Relaxed surfaces of TlSbO3 (R-3)

Miller indices refer to the conventional cell with roughly a = 5.3 Å, c = 21.3 Å. A slab's termination, or an adsorbate's site, needn't be the most stable one. Unless it was free, the lattice is the bulk crystal's, which may come from another functional.

A (0001) slab (12 O, 4 Sb and 4 Tl atoms), relaxed in r2SCAN+rVV10:
20
Lattice="5.3225 0 0 -2.6612 4.6094 0 0 0 26.6816" pbc="T T F"
Tl 0 0 7.198
O 2.02 0 8.716
O -1.01 1.749 8.716
O 1.652 2.86 8.716
Sb 2.661 1.536 9.823
Sb 0 3.073 9.82
O 3.293 0 10.929
O 1.014 1.757 10.929
O -1.646 2.852 10.929
Tl 0 0 12.45
Tl 0 3.073 14.231
O 1.646 0.221 15.753
O 4.308 1.316 15.753
O 2.029 3.073 15.753
Sb 0 0 16.862
Sb 2.661 1.536 16.859
O 3.671 0.213 17.966
O 1.01 1.324 17.966
O 3.302 3.073 17.966
Tl 0 3.073 19.484

A (0001) slab (18 O, 6 Sb and 6 Tl atoms), relaxed in r2SCAN+rVV10 with the first 12 atoms held:
30
Lattice="5.3225 0 0 -2.6612 4.6094 0 0 0 33.7037" pbc="T T F"
Tl 0 0 12.46
Tl 0 3.073 14.222
O 1.647 0.22 15.744
O 4.309 1.316 15.744
O 2.028 3.074 15.744
Sb 2.661 1.536 16.849
Sb 0 0 16.855
O 3.675 0.22 17.96
O 1.015 1.317 17.96
O 3.294 3.072 17.96
Tl 0 3.073 19.482
Tl 2.661 1.536 21.244
Tl 0 0 7.198
O 2.02 0 8.716
O -1.01 1.749 8.716
O 1.652 2.86 8.716
Sb 2.661 1.536 9.823
Sb 0 3.073 9.82
O 3.293 0 10.929
O 1.014 1.757 10.929
O -1.646 2.852 10.929
O -0.632 1.537 22.775
O 1.646 3.294 22.775
O -1.014 4.389 22.775
Sb 0 0 23.881
Sb 0 3.073 23.884
O 0.641 1.536 24.988
O -1.652 3.286 24.988
O 1.01 4.397 24.988
Tl 2.661 1.536 26.506
